Relaxed crystal structures

PdSO3 (P21/m), relaxed in r2SCAN+rVV10:
{"group": "P2_1/m", "cell": {"a": 5, "b": 6.343, "c": 5.042, "beta": 119.34}, "sites": [["Pd", "2e", 0.157, 0.25, 0.3517], ["S", "2e", 1.0114, 0.25, 0.6906], ["O", "2e", 0.2816, 0.25, 1.001], ["O", "4f", 0.1983, 0.5679, 0.3555]]}

PdSO3 (C2/m), relaxed in r2SCAN+rVV10:
{"group": "C2/m", "cell": {"a": 8.004, "b": 8.157, "c": 4.313, "beta": 91.23}, "sites": [["Pd", "2a", 0, 0, 0], ["Pd", "2b", 0, 0.5, 0], ["S", "4i", 0.2218, 0, 0.6725], ["O", "4i", 0.1831, 0, 0.3359], ["O", "8j", 0.3369, 0.1437, 0.7473]]}
